Relaxed structures from a DFT study of an adlayer of CH3 on Ru/Si-terminated CsCl-type RuSi(110)

They can include metastable forms and reference structures, such as a clean host or a free molecule. Learned potentials proposed many of the starting structures, and made any amorphous part.

A slab (C6H18Ru32Si32), relaxed in rev-vdW-DF2 with the first 32 atoms held:
88
Lattice="10.1525 0 0 -3.3842 9.5719 0 0 0 22.5" pbc="T T F"
Ru 0.846 1.196 6
Si 3.384 1.196 6
Ru 5.922 1.196 6
Si 8.46 1.196 6
Si 0 3.59 6
Ru 2.538 3.59 6
Si 5.076 3.59 6
Ru 7.614 3.59 6
Ru -0.846 5.982 6
Si 1.692 5.982 6
Ru 4.23 5.982 6
Si 6.768 5.982 6
Si -1.692 8.375 6
Ru 0.846 8.375 6
Si 3.384 8.375 6
Ru 5.922 8.375 6
Si 0 0 8.072
Ru 2.538 0 8.072
Si 5.076 0 8.072
Ru 7.614 0 8.072
Ru -0.846 2.393 8.072
Si 1.692 2.393 8.072
Ru 4.23 2.393 8.072
Si 6.768 2.393 8.072
Si -1.692 4.786 8.072
Ru 0.846 4.786 8.072
Si 3.384 4.786 8.072
Ru 5.922 4.786 8.072
Ru -2.538 7.179 8.072
Si 0 7.179 8.072
Ru 2.538 7.179 8.072
Si 5.076 7.179 8.072
Ru 0.881 1.155 10.085
Ru 5.958 1.155 10.086
Si 0.013 3.577 10.147
Ru 2.523 3.602 10.088
Si 5.089 3.577 10.146
Ru 7.599 3.602 10.088
Ru -0.862 6.002 10.116
Ru 4.215 6.002 10.116
Ru 0.843 8.369 10.125
Ru 5.92 8.368 10.125
Si 3.392 1.203 10.178
Si 8.469 1.203 10.178
Si 1.675 5.979 10.214
Si 6.751 5.98 10.214
Si -1.689 8.38 10.251
Si 3.388 8.38 10.251
Ru -0.838 2.413 12.063
Ru 4.238 2.413 12.063
Ru 0.779 4.767 12.14
Si 3.371 4.805 12.142
Ru 5.855 4.767 12.14
Si 8.447 4.804 12.142
Si 0.012 0.01 12.191
Si 5.088 0.011 12.19
Ru 2.576 0.053 12.248
Ru 7.652 0.053 12.248
Si 0.005 7.199 12.23
Si 5.081 7.199 12.23
Ru 2.516 7.156 12.255
Ru 7.593 7.156 12.255
Si 1.731 2.402 12.491
Si 6.807 2.402 12.49
C 1.308 3.26 14.211
C 6.384 3.26 14.21
H 0.889 4.312 14.213
H 5.965 4.311 14.213
C 2.715 0.168 14.437
C 7.79 0.169 14.437
C 2.457 7.058 14.438
C 7.534 7.058 14.438
H 3.342 1.005 14.775
H 8.417 1.006 14.775
H 0.566 2.663 14.762
H 5.642 2.663 14.761
H 2.242 3.328 14.79
H 7.318 3.328 14.789
H 1.806 6.244 14.782
H 6.884 6.242 14.781
H -1.606 6.895 14.83
H 3.469 6.894 14.83
H 2.076 8.005 14.84
H 7.151 8.004 14.841
H -0.238 8.806 14.82
H 4.837 8.807 14.821
H 1.709 0.288 14.858
H 6.784 0.29 14.858

A slab (C7H21Ru32Si32), relaxed in rev-vdW-DF2 with the first 32 atoms held:
92
Lattice="10.1525 0 0 -3.3842 9.5719 0 0 0 22.5" pbc="T T F"
Ru 0.846 1.196 6
Si 3.384 1.196 6
Ru 5.922 1.196 6
Si 8.46 1.196 6
Si 0 3.59 6
Ru 2.538 3.59 6
Si 5.076 3.59 6
Ru 7.614 3.59 6
Ru -0.846 5.982 6
Si 1.692 5.982 6
Ru 4.23 5.982 6
Si 6.768 5.982 6
Si -1.692 8.375 6
Ru 0.846 8.375 6
Si 3.384 8.375 6
Ru 5.922 8.375 6
Si 0 0 8.072
Ru 2.538 0 8.072
Si 5.076 0 8.072
Ru 7.614 0 8.072
Ru -0.846 2.393 8.072
Si 1.692 2.393 8.072
Ru 4.23 2.393 8.072
Si 6.768 2.393 8.072
Si -1.692 4.786 8.072
Ru 0.846 4.786 8.072
Si 3.384 4.786 8.072
Ru 5.922 4.786 8.072
Ru -2.538 7.179 8.072
Si 0 7.179 8.072
Ru 2.538 7.179 8.072
Si 5.076 7.179 8.072
Ru 5.927 1.216 10.025
Ru 0.85 1.2 10.108
Ru 2.506 3.621 10.122
Si 5.075 3.587 10.137
Ru 7.659 3.571 10.096
Ru -0.85 5.973 10.115
Ru 5.965 8.337 10.11
Ru 0.794 8.367 10.059
Si 3.427 1.179 10.22
Si 8.462 1.185 10.169
Si 0 3.607 10.243
Si 1.682 6.029 10.218
Ru 4.221 5.995 10.166
Si 6.787 5.963 10.207
Si -1.681 8.378 10.24
Si 3.353 8.402 10.167
Ru 7.582 0.018 12.063
Ru 4.304 2.379 12.09
Ru 5.963 4.678 12.102
Ru 2.498 7.344 12.145
Ru 2.524 0.068 12.249
Si 6.773 2.314 12.177
Si 1.668 2.417 12.163
Ru 9.304 2.355 12.242
Si 3.306 4.831 12.239
Si 8.455 4.781 12.207
Ru 0.859 4.85 12.249
Ru 7.625 7.139 12.243
Si 0.058 7.283 12.234
Si 6.766 9.569 12.182
Si 5.173 7.134 12.306
Si 5.049 0.096 12.953
C 4.238 4.23 13.887
C 4.306 7.418 14.038
H 4.162 3.131 14.119
H 5.305 4.507 14.121
H 3.187 7.291 14.136
C 2.265 0.303 14.417
C 9.175 2.261 14.423
C 0.951 4.95 14.428
C 7.559 6.982 14.422
H 4.533 8.416 14.443
H 1.203 0.302 14.692
H 3.636 4.72 14.67
H 7.03 6.075 14.748
H 4.732 6.675 14.73
C 5.395 0.193 14.843
H 2.71 1.239 14.779
H 8.645 1.362 14.764
H 0.034 2.256 14.847
H 8.641 3.145 14.796
H 1.38 4.026 14.838
H -0.064 5.065 14.832
H 1.552 5.806 14.768
H -1.569 6.941 14.818
H 7.059 7.859 14.852
H -0.634 9.031 14.921
H 6.461 0.401 15.024
H 4.819 1.011 15.299
H 1.746 8.832 15.364

A slab (C7H21Ru32Si32), relaxed in rev-vdW-DF2 with the first 32 atoms held:
92
Lattice="10.1525 0 0 -3.3842 9.5719 0 0 0 22.5" pbc="T T F"
Ru 0.846 1.196 6
Si 3.384 1.196 6
Ru 5.922 1.196 6
Si 8.46 1.196 6
Si 0 3.59 6
Ru 2.538 3.59 6
Si 5.076 3.59 6
Ru 7.614 3.59 6
Ru -0.846 5.982 6
Si 1.692 5.982 6
Ru 4.23 5.982 6
Si 6.768 5.982 6
Si -1.692 8.375 6
Ru 0.846 8.375 6
Si 3.384 8.375 6
Ru 5.922 8.375 6
Si 0 0 8.072
Ru 2.538 0 8.072
Si 5.076 0 8.072
Ru 7.614 0 8.072
Ru -0.846 2.393 8.072
Si 1.692 2.393 8.072
Ru 4.23 2.393 8.072
Si 6.768 2.393 8.072
Si -1.692 4.786 8.072
Ru 0.846 4.786 8.072
Si 3.384 4.786 8.072
Ru 5.922 4.786 8.072
Ru -2.538 7.179 8.072
Si 0 7.179 8.072
Ru 2.538 7.179 8.072
Si 5.076 7.179 8.072
Ru 0.867 1.226 10.07
Ru 5.876 1.227 10.1
Ru 2.545 3.599 10.13
Ru 7.613 3.579 10.113
Ru -0.802 5.949 10.1
Ru 4.226 5.976 10.115
Ru 0.837 8.371 10.114
Ru 5.913 8.362 10.058
Si 3.363 1.19 10.239
Si 8.483 1.157 10.208
Si 0.001 3.567 10.239
Si 5.058 3.583 10.233
Si 1.691 5.963 10.233
Si 6.778 5.989 10.171
Si -1.737 8.384 10.208
Si 3.387 8.387 10.171
Ru 7.62 7.154 12.104
Ru 4.205 9.568 12.104
Si 1.63 2.305 12.219
Ru 9.262 2.32 12.233
Si 6.744 2.414 12.186
Si 8.462 4.737 12.191
Si 3.38 4.779 12.206
Ru 5.955 4.838 12.209
Si 0.028 7.163 12.186
Ru 2.576 7.226 12.21
Si 5.103 7.217 12.168
Ru -0.9 9.506 12.233
Si 1.645 9.556 12.192
Ru 4.204 2.392 12.264
Ru 0.854 4.761 12.264
Si 6.695 9.468 12.943
C 8.848 2.45 14.396
C 3.992 2.571 14.427
C 1.096 4.619 14.426
C 6.208 5.034 14.381
C 2.677 7.524 14.382
C -0.64 9.16 14.396
H 8.047 1.776 14.729
H 8.594 3.473 14.697
H 7.05 5.675 14.679
H -1.018 8.184 14.729
H 3.001 8.531 14.682
H 0.41 9.252 14.697
H 3.023 2.201 14.775
H 1.055 3.583 14.775
H 4.124 3.6 14.771
H 6.351 4.038 14.815
H 2.029 5.073 14.77
H 5.287 5.479 14.782
H 3.403 6.802 14.782
H 1.691 7.326 14.815
C 6.381 9.026 14.788
H 2.173 0.372 14.905
H 4.785 1.944 14.86
H -0.378 2.164 14.905
H 0.25 5.171 14.86
H 6.748 8.008 14.997
H 5.3 9.042 14.999
H 0.107 0.143 15.487

A slab (C7H21Ru32Si32), relaxed in rev-vdW-DF2 with the first 32 atoms held:
92
Lattice="10.1525 0 0 -3.3842 9.5719 0 0 0 22.5" pbc="T T F"
Ru 0.846 1.196 6
Si 3.384 1.196 6
Ru 5.922 1.196 6
Si 8.46 1.196 6
Si 0 3.59 6
Ru 2.538 3.59 6
Si 5.076 3.59 6
Ru 7.614 3.59 6
Ru -0.846 5.982 6
Si 1.692 5.982 6
Ru 4.23 5.982 6
Si 6.768 5.982 6
Si -1.692 8.375 6
Ru 0.846 8.375 6
Si 3.384 8.375 6
Ru 5.922 8.375 6
Si 0 0 8.072
Ru 2.538 0 8.072
Si 5.076 0 8.072
Ru 7.614 0 8.072
Ru -0.846 2.393 8.072
Si 1.692 2.393 8.072
Ru 4.23 2.393 8.072
Si 6.768 2.393 8.072
Si -1.692 4.786 8.072
Ru 0.846 4.786 8.072
Si 3.384 4.786 8.072
Ru 5.922 4.786 8.072
Ru -2.538 7.179 8.072
Si 0 7.179 8.072
Ru 2.538 7.179 8.072
Si 5.076 7.179 8.072
Ru 5.908 1.184 10.046
Ru 0.853 1.176 10.116
Ru 2.481 3.598 10.066
Ru 7.669 3.587 10.056
Ru -0.849 5.999 10.125
Ru 4.218 6.01 10.062
Ru 0.834 8.368 10.115
Ru 5.96 8.354 10.106
Si 3.387 1.218 10.178
Si 8.436 1.205 10.209
Si -0.001 3.592 10.24
Si 5.069 3.59 10.178
Si 6.761 5.949 10.19
Si 1.709 5.965 10.242
Si 3.391 8.384 10.177
Si -1.691 8.365 10.263
Ru 7.595 0.026 12.105
Ru 4.213 2.431 12.094
Ru 5.924 4.715 12.1
Ru 2.575 0.036 12.244
Si 5.085 0.063 12.169
Ru 9.32 2.335 12.233
Si 1.713 2.446 12.194
Si 8.419 4.71 12.216
Si 5.056 7.104 12.167
Si -0.012 7.194 12.197
Ru 2.595 7.262 12.211
Si -3.368 9.553 12.175
Ru 0.829 4.834 12.254
Ru 7.561 7.121 12.257
Si 6.809 2.365 12.832
Si 3.329 4.828 12.822
C 2.888 7.816 14.331
C 2.652 0.142 14.423
C -0.614 2.041 14.405
C 0.592 5.02 14.422
C 7.483 6.973 14.439
H 3.479 8.738 14.483
H 9.074 1.107 14.748
H 0.444 2.021 14.695
C 6.402 2.3 14.714
C 3.768 4.536 14.675
H -0.466 5.067 14.713
H 1.632 0.075 14.818
H 3.114 1.072 14.78
H 1.094 5.924 14.784
H 7.017 6.038 14.779
H -1.65 7.029 14.838
H 6.898 7.816 14.831
H 1.899 7.989 14.778
H -0.15 8.867 14.812
H 5.333 2.1 14.875
H 9.055 2.886 14.906
H 3.653 3.47 14.922
H 1.037 4.138 14.895
H 4.805 4.828 14.901
H 3.407 7.016 14.868
H 6.971 1.487 15.19
H 6.66 3.245 15.217
H 3.091 5.104 15.329

A slab (C7H21Ru32Si32), relaxed in rev-vdW-DF2 with the first 32 atoms held:
92
Lattice="10.1525 0 0 -3.3842 9.5719 0 0 0 22.5" pbc="T T F"
Ru 0.846 1.196 6
Si 3.384 1.196 6
Ru 5.922 1.196 6
Si 8.46 1.196 6
Si 0 3.59 6
Ru 2.538 3.59 6
Si 5.076 3.59 6
Ru 7.614 3.59 6
Ru -0.846 5.982 6
Si 1.692 5.982 6
Ru 4.23 5.982 6
Si 6.768 5.982 6
Si -1.692 8.375 6
Ru 0.846 8.375 6
Si 3.384 8.375 6
Ru 5.922 8.375 6
Si 0 0 8.072
Ru 2.538 0 8.072
Si 5.076 0 8.072
Ru 7.614 0 8.072
Ru -0.846 2.393 8.072
Si 1.692 2.393 8.072
Ru 4.23 2.393 8.072
Si 6.768 2.393 8.072
Si -1.692 4.786 8.072
Ru 0.846 4.786 8.072
Si 3.384 4.786 8.072
Ru 5.922 4.786 8.072
Ru -2.538 7.179 8.072
Si 0 7.179 8.072
Ru 2.538 7.179 8.072
Si 5.076 7.179 8.072
Ru 0.867 1.226 10.07
Ru 5.875 1.226 10.1
Ru 2.545 3.599 10.13
Ru 7.613 3.579 10.113
Ru -0.802 5.948 10.1
Ru 4.225 5.975 10.115
Ru 0.837 8.371 10.114
Ru 5.913 8.362 10.057
Si 3.363 1.19 10.239
Si 8.483 1.156 10.208
Si 0 3.567 10.238
Si 5.058 3.582 10.233
Si 1.691 5.963 10.232
Si 6.777 5.989 10.171
Si -1.737 8.383 10.208
Si 3.387 8.386 10.171
Ru 7.62 7.154 12.103
Ru 4.204 9.567 12.104
Si 1.629 2.305 12.218
Ru 9.261 2.318 12.232
Si 6.744 2.413 12.186
Si 8.461 4.736 12.19
Si 3.379 4.778 12.206
Ru 5.956 4.837 12.209
Si 0.028 7.164 12.187
Ru 2.576 7.225 12.21
Si 5.103 7.216 12.167
Ru -0.899 9.506 12.233
Si 1.646 9.556 12.192
Ru 4.203 2.393 12.264
Ru 0.852 4.76 12.263
Si 6.697 9.469 12.943
C 8.843 2.446 14.396
C 3.988 2.577 14.427
C 1.083 4.619 14.426
C 6.207 5.033 14.381
C 2.681 7.525 14.382
C -0.638 9.161 14.397
H 8.054 1.758 14.728
H 8.57 3.464 14.694
H 7.056 5.663 14.681
H -1.011 8.183 14.73
H 3.014 8.529 14.68
H 0.412 9.257 14.696
H 3.025 2.193 14.776
H 1.074 3.581 14.772
H 4.104 3.609 14.77
H 6.337 4.036 14.816
H 2 5.102 14.773
H 5.29 5.488 14.781
H 3.4 6.797 14.782
H 1.692 7.337 14.816
C 6.385 9.024 14.788
H 2.173 0.37 14.906
H 4.79 1.963 14.862
H -0.377 2.179 14.905
H 0.218 5.141 14.859
H 6.764 8.012 14.998
H 5.303 9.028 14.996
H 0.099 0.149 15.488

A slab (C8H24Ru32Si32), relaxed in rev-vdW-DF2 with the first 32 atoms held:
96
Lattice="10.1525 0 0 -3.3842 9.5719 0 0 0 22.5" pbc="T T F"
Ru 0.846 1.196 6
Si 3.384 1.196 6
Ru 5.922 1.196 6
Si 8.46 1.196 6
Si 0 3.59 6
Ru 2.538 3.59 6
Si 5.076 3.59 6
Ru 7.614 3.59 6
Ru -0.846 5.982 6
Si 1.692 5.982 6
Ru 4.23 5.982 6
Si 6.768 5.982 6
Si -1.692 8.375 6
Ru 0.846 8.375 6
Si 3.384 8.375 6
Ru 5.922 8.375 6
Si 0 0 8.072
Ru 2.538 0 8.072
Si 5.076 0 8.072
Ru 7.614 0 8.072
Ru -0.846 2.393 8.072
Si 1.692 2.393 8.072
Ru 4.23 2.393 8.072
Si 6.768 2.393 8.072
Si -1.692 4.786 8.072
Ru 0.846 4.786 8.072
Si 3.384 4.786 8.072
Ru 5.922 4.786 8.072
Ru -2.538 7.179 8.072
Si 0 7.179 8.072
Ru 2.538 7.179 8.072
Si 5.076 7.179 8.072
Ru 5.922 1.196 9.996
Ru 7.671 3.596 10.047
Ru 0.79 8.368 10.047
Ru 0.846 1.196 10.095
Ru 2.519 3.626 10.127
Ru -0.846 5.982 10.097
Ru 5.942 8.339 10.127
Si 3.434 1.176 10.223
Si 8.41 1.216 10.223
Si 5.105 3.543 10.172
Si -0.012 3.595 10.229
Si 6.788 5.937 10.196
Si 1.672 6.028 10.196
Ru 4.23 5.982 10.166
Si -1.681 8.369 10.229
Si 3.355 8.421 10.172
Ru 7.517 0.07 12.11
Ru 4.328 2.323 12.111
Ru 5.975 4.626 12.103
Ru 2.486 7.338 12.104
Ru 2.491 0.045 12.238
Ru -0.799 2.347 12.238
Si 1.709 2.425 12.152
Si 8.403 4.674 12.197
Ru 0.826 4.869 12.221
Si 3.254 4.868 12.228
Si 5.205 7.095 12.23
Ru 7.633 7.095 12.221
Si 0.058 7.29 12.197
Si 6.751 9.539 12.152
Si 5.031 0.058 12.985
Si 6.816 2.335 12.985
C 4.112 4.399 13.902
C 4.346 7.549 13.908
H 5.202 4.63 14.067
H 3.253 7.326 14.066
H 3.972 3.325 14.168
H 4.494 8.617 14.186
C 2.204 0.18 14.4
C -0.509 2.21 14.399
C 0.926 5.061 14.393
C 7.53 6.906 14.394
H 1.141 0.184 14.659
H 0.554 2.204 14.658
H 3.589 4.969 14.689
H 1.5 5.944 14.707
H 6.96 6.019 14.707
H 4.86 6.963 14.69
H 2.662 1.091 14.806
H 9.184 1.3 14.806
H 1.379 4.166 14.838
H -0.094 5.162 14.79
H -1.603 6.811 14.792
H 7.07 7.799 14.837
C 6.666 2.59 14.893
H -0.965 3.085 14.87
H -0.723 8.877 14.87
C 1.799 9.376 14.893
H 5.622 2.564 15.226
H 7.089 3.568 15.17
H 1.376 8.397 15.17
H 2.844 9.402 15.224
H 4.637 0.573 15.455
H 7.212 1.821 15.455

A slab (C8H24Ru32Si32), relaxed in rev-vdW-DF2 with the first 32 atoms held:
96
Lattice="10.1525 0 0 -3.3842 9.5719 0 0 0 22.5" pbc="T T F"
Ru 0.846 1.196 6
Si 3.384 1.196 6
Ru 5.922 1.196 6
Si 8.46 1.196 6
Si 0 3.59 6
Ru 2.538 3.59 6
Si 5.076 3.59 6
Ru 7.614 3.59 6
Ru -0.846 5.982 6
Si 1.692 5.982 6
Ru 4.23 5.982 6
Si 6.768 5.982 6
Si -1.692 8.375 6
Ru 0.846 8.375 6
Si 3.384 8.375 6
Ru 5.922 8.375 6
Si 0 0 8.072
Ru 2.538 0 8.072
Si 5.076 0 8.072
Ru 7.614 0 8.072
Ru -0.846 2.393 8.072
Si 1.692 2.393 8.072
Ru 4.23 2.393 8.072
Si 6.768 2.393 8.072
Si -1.692 4.786 8.072
Ru 0.846 4.786 8.072
Si 3.384 4.786 8.072
Ru 5.922 4.786 8.072
Ru -2.538 7.179 8.072
Si 0 7.179 8.072
Ru 2.538 7.179 8.072
Si 5.076 7.179 8.072
Ru 5.909 1.156 10.017
Ru 7.612 3.604 9.973
Si 8.423 1.215 10.145
Ru 2.495 3.584 10.149
Si 5.122 3.566 10.148
Ru -0.837 6.027 10.065
Ru 4.194 5.968 10.12
Ru 5.95 8.347 10.1
Ru 0.848 8.37 10.098
Ru 0.863 1.157 10.174
Si 3.4 1.181 10.185
Si -0.058 3.607 10.207
Si 6.814 5.93 10.227
Si 1.644 5.971 10.226
Si -1.682 8.344 10.239
Si 3.365 8.379 10.185
Ru 7.595 0.045 12.072
Ru 4.33 2.384 12.059
Ru 9.095 2.456 12.065
Ru 6.011 4.665 12.108
Si 5.037 7.177 12.109
Si 5.152 0.072 12.181
Ru 0.728 4.75 12.168
Si 3.336 4.881 12.232
Si -0.093 7.057 12.237
Ru 7.537 7.13 12.247
Ru 2.503 7.186 12.224
Ru -0.758 9.552 12.23
Si 1.769 2.324 12.307
Si -3.243 9.525 12.294
Si 6.721 2.346 12.887
Si 8.408 4.732 13.01
C 9.367 0.605 13.866
C 4.243 4.4 13.896
H 9.226 1.713 13.99
H 5.314 4.763 14.019
H 8.363 0.153 14.094
C 1.438 3.114 14.063
H 1.074 4.189 14.124
H 4.254 3.335 14.204
C 2.765 0.103 14.405
C 2.487 7.195 14.409
C 6.992 7.255 14.376
H 0.688 2.537 14.608
H 2.364 3.107 14.648
H 6.104 7.855 14.608
H 9.994 0.306 14.725
H 3.463 0.892 14.723
H 3.704 4.963 14.678
C 6.557 2.107 14.805
H 1.999 6.286 14.791
H 6.796 6.256 14.773
H 3.504 7.258 14.82
H 1.918 8.061 14.776
H -0.249 8.715 14.794
H 1.792 0.31 14.87
C -1.526 4.657 14.926
H -2.296 7.685 14.901
H 5.956 1.208 15.009
H -0.938 3.777 15.221
H 7.531 1.98 15.298
H 6.063 2.961 15.293
H -0.991 5.555 15.273
H 7.672 4.604 15.468

A slab (C8H24Ru32Si32), relaxed in rev-vdW-DF2 with the first 32 atoms held:
96
Lattice="10.1525 0 0 -3.3842 9.5719 0 0 0 22.5" pbc="T T F"
Ru 0.846 1.196 6
Si 3.384 1.196 6
Ru 5.922 1.196 6
Si 8.46 1.196 6
Si 0 3.59 6
Ru 2.538 3.59 6
Si 5.076 3.59 6
Ru 7.614 3.59 6
Ru -0.846 5.982 6
Si 1.692 5.982 6
Ru 4.23 5.982 6
Si 6.768 5.982 6
Si -1.692 8.375 6
Ru 0.846 8.375 6
Si 3.384 8.375 6
Ru 5.922 8.375 6
Si 0 0 8.072
Ru 2.538 0 8.072
Si 5.076 0 8.072
Ru 7.614 0 8.072
Ru -0.846 2.393 8.072
Si 1.692 2.393 8.072
Ru 4.23 2.393 8.072
Si 6.768 2.393 8.072
Si -1.692 4.786 8.072
Ru 0.846 4.786 8.072
Si 3.384 4.786 8.072
Ru 5.922 4.786 8.072
Ru -2.538 7.179 8.072
Si 0 7.179 8.072
Ru 2.538 7.179 8.072
Si 5.076 7.179 8.072
Ru 0.867 1.182 10.114
Ru 5.904 1.209 10.114
Ru 2.52 3.602 10.114
Ru 7.635 3.575 10.114
Ru -0.864 5.995 10.114
Ru 4.251 5.968 10.114
Ru 0.867 8.361 10.114
Ru 5.904 8.388 10.114
Si 3.385 1.195 10.219
Si 8.462 1.196 10.219
Si 0.001 3.588 10.219
Si 5.078 3.589 10.219
Si 1.693 5.982 10.219
Si 6.769 5.981 10.218
Si -1.691 8.375 10.218
Si 3.385 8.374 10.218
Ru 7.559 0.04 12.231
Ru -0.786 2.35 12.23
Si 1.694 2.391 12.202
Ru 4.174 2.433 12.231
Si 6.771 2.392 12.202
Ru 5.983 4.743 12.23
Si -1.69 4.784 12.202
Ru 0.79 4.826 12.23
Si 3.387 4.785 12.202
Ru 2.599 7.136 12.23
Si 0.003 7.178 12.202
Si 5.078 7.177 12.202
Ru 7.558 7.219 12.231
Ru -0.786 9.529 12.23
Si -3.382 9.571 12.202
Si 1.694 9.57 12.202
C 7.238 0.266 14.391
C -0.438 2.105 14.388
C 3.854 2.659 14.39
C 6.331 4.498 14.388
C 0.471 5.052 14.39
C 2.947 6.891 14.388
C 7.239 7.445 14.39
C -0.438 9.284 14.388
H 3.908 0.121 14.714
H 9.648 1.063 14.714
H 7.308 1.307 14.722
H 2.896 2.248 14.722
H 0.524 2.514 14.714
H 6.264 3.455 14.714
H 3.924 3.7 14.722
H -0.488 4.641 14.722
H 7.292 4.907 14.714
H 2.88 5.848 14.714
H 0.541 6.092 14.722
H 6.28 7.034 14.722
H 3.908 7.3 14.714
H -0.505 8.241 14.714
H -2.844 8.486 14.722
H 2.896 9.427 14.722
H 2.14 0.283 14.867
H 4.665 2.085 14.86
H 8.908 2.677 14.868
H 1.281 4.478 14.86
H 5.524 5.069 14.868
H -2.104 6.871 14.86
H 2.141 7.462 14.868
H 4.664 9.265 14.86

A slab (C8H24Ru32Si32), relaxed in rev-vdW-DF2 with the first 32 atoms held:
96
Lattice="10.1525 0 0 -3.3842 9.5719 0 0 0 22.5" pbc="T T F"
Ru 0.846 1.196 6
Si 3.384 1.196 6
Ru 5.922 1.196 6
Si 8.46 1.196 6
Si 0 3.59 6
Ru 2.538 3.59 6
Si 5.076 3.59 6
Ru 7.614 3.59 6
Ru -0.846 5.982 6
Si 1.692 5.982 6
Ru 4.23 5.982 6
Si 6.768 5.982 6
Si -1.692 8.375 6
Ru 0.846 8.375 6
Si 3.384 8.375 6
Ru 5.922 8.375 6
Si 0 0 8.072
Ru 2.538 0 8.072
Si 5.076 0 8.072
Ru 7.614 0 8.072
Ru -0.846 2.393 8.072
Si 1.692 2.393 8.072
Ru 4.23 2.393 8.072
Si 6.768 2.393 8.072
Si -1.692 4.786 8.072
Ru 0.846 4.786 8.072
Si 3.384 4.786 8.072
Ru 5.922 4.786 8.072
Ru -2.538 7.179 8.072
Si 0 7.179 8.072
Ru 2.538 7.179 8.072
Si 5.076 7.179 8.072
Ru 0.846 1.196 10.114
Ru 5.922 1.196 10.114
Ru 2.538 3.589 10.116
Ru 7.615 3.589 10.116
Ru -0.846 5.982 10.114
Ru 4.23 5.982 10.114
Ru 0.846 8.375 10.116
Ru 5.923 8.375 10.116
Si 3.385 1.197 10.216
Si 8.461 1.197 10.215
Si 0 3.59 10.215
Si 5.076 3.59 10.215
Si 1.692 5.983 10.216
Si 6.769 5.983 10.215
Si -1.692 8.375 10.215
Si 3.384 8.376 10.215
Ru 2.512 0.019 12.227
Ru 7.588 0.019 12.226
Ru -0.819 2.374 12.227
Si 1.706 2.412 12.206
Ru 4.258 2.374 12.227
Si 6.782 2.411 12.206
Ru 0.82 4.805 12.227
Si 3.371 4.766 12.206
Ru 5.896 4.805 12.226
Si 8.447 4.767 12.206
Ru -2.511 7.16 12.227
Si 0.014 7.198 12.206
Ru 2.565 7.16 12.227
Si 5.09 7.197 12.206
Si 1.679 9.552 12.206
Si 6.755 9.553 12.206
C 2.196 0.242 14.377
C 7.273 0.24 14.377
C -0.498 2.147 14.376
C 4.58 2.146 14.376
C 0.504 5.028 14.377
C 5.582 5.027 14.377
C -2.19 6.933 14.377
C 2.887 6.931 14.376
H 4.509 1.108 14.708
H 9.584 1.109 14.708
H 2.268 1.28 14.711
H 7.345 1.278 14.712
H 0.457 2.559 14.709
H 5.535 2.558 14.709
H -0.451 4.615 14.711
H 4.627 4.614 14.71
H 2.817 5.893 14.708
H 7.893 5.895 14.708
H 0.575 6.065 14.711
H 5.653 6.064 14.712
H -1.235 7.346 14.709
H 3.842 7.343 14.709
H -2.143 9.402 14.711
H 2.935 9.399 14.71
H 3.767 2.72 14.842
H 8.841 2.721 14.842
H 1.317 4.452 14.841
H 6.395 4.451 14.84
H 2.074 7.505 14.842
H 7.15 7.507 14.842
H -0.375 9.239 14.841
H 4.702 9.237 14.84

A slab (C9H27Ru32Si32), relaxed in rev-vdW-DF2 with the first 32 atoms held:
100
Lattice="10.1525 0 0 -3.3842 9.5719 0 0 0 22.5" pbc="T T F"
Ru 0.846 1.196 6
Si 3.384 1.196 6
Ru 5.922 1.196 6
Si 8.46 1.196 6
Si 0 3.59 6
Ru 2.538 3.59 6
Si 5.076 3.59 6
Ru 7.614 3.59 6
Ru -0.846 5.982 6
Si 1.692 5.982 6
Ru 4.23 5.982 6
Si 6.768 5.982 6
Si -1.692 8.375 6
Ru 0.846 8.375 6
Si 3.384 8.375 6
Ru 5.922 8.375 6
Si 0 0 8.072
Ru 2.538 0 8.072
Si 5.076 0 8.072
Ru 7.614 0 8.072
Ru -0.846 2.393 8.072
Si 1.692 2.393 8.072
Ru 4.23 2.393 8.072
Si 6.768 2.393 8.072
Si -1.692 4.786 8.072
Ru 0.846 4.786 8.072
Si 3.384 4.786 8.072
Ru 5.922 4.786 8.072
Ru -2.538 7.179 8.072
Si 0 7.179 8.072
Ru 2.538 7.179 8.072
Si 5.076 7.179 8.072
Ru 5.902 1.17 10.01
Ru 7.619 3.594 9.986
Ru -0.832 6.023 10.048
Ru 0.863 1.179 10.126
Ru 2.522 3.612 10.132
Si 5.124 3.579 10.146
Ru 5.973 8.335 10.143
Ru 0.836 8.388 10.073
Si 3.346 8.36 10.129
Si 3.389 1.209 10.169
Si 8.396 1.179 10.164
Si -0.081 3.553 10.197
Si 6.837 5.93 10.236
Si 1.623 5.963 10.211
Ru 4.181 6.035 10.234
Si -1.693 8.357 10.224
Ru 4.101 9.496 12.041
Si 5.082 0.086 12.138
Ru 9.116 2.327 12.092
Ru 4.346 2.411 12.052
Ru 0.68 4.679 12.135
Ru 6.053 4.659 12.128
Ru 2.614 0.049 12.19
Si 3.27 4.85 12.178
Si -0.068 7.084 12.183
Si 5.247 7.109 12.249
Si 1.74 2.357 12.311
Ru -2.477 7.139 12.265
Ru 2.287 7.149 12.255
Si -3.269 9.553 12.388
Si 6.733 2.248 12.888
Si 8.376 4.628 13.012
C 4.245 4.351 13.809
H 5.325 4.721 13.948
C 1.414 3.265 14.034
C 4.486 7.617 13.975
H 3.94 8.591 14.05
C 9.706 0.72 14.094
H 9.268 1.758 14.054
H 4.268 3.272 14.095
H 0.972 4.315 14.06
C 1.5 7.042 14.309
C 2.907 0.24 14.358
H 3.83 6.875 14.434
C 7.571 7.237 14.439
H 8.926 0.139 14.59
H 0.706 2.697 14.635
H 2.343 3.362 14.6
H 0.428 7.067 14.559
H 5.372 7.711 14.614
H 2.891 1.28 14.706
H 3.738 4.854 14.653
H 0.483 9.386 14.675
H 0.432 0.794 14.751
C 6.495 2.004 14.798
H 1.902 6.124 14.766
H 6.897 6.463 14.828
H 1.945 7.923 14.796
H 7.214 8.211 14.788
C -1.569 4.459 14.928
H -1.595 7.08 14.889
H -1.268 9.254 14.87
H 5.701 1.26 14.966
H 8.902 3.443 15.195
H 7.408 1.636 15.29
H 6.201 2.932 15.31
H -0.807 5.155 15.311
H 7.65 4.66 15.472
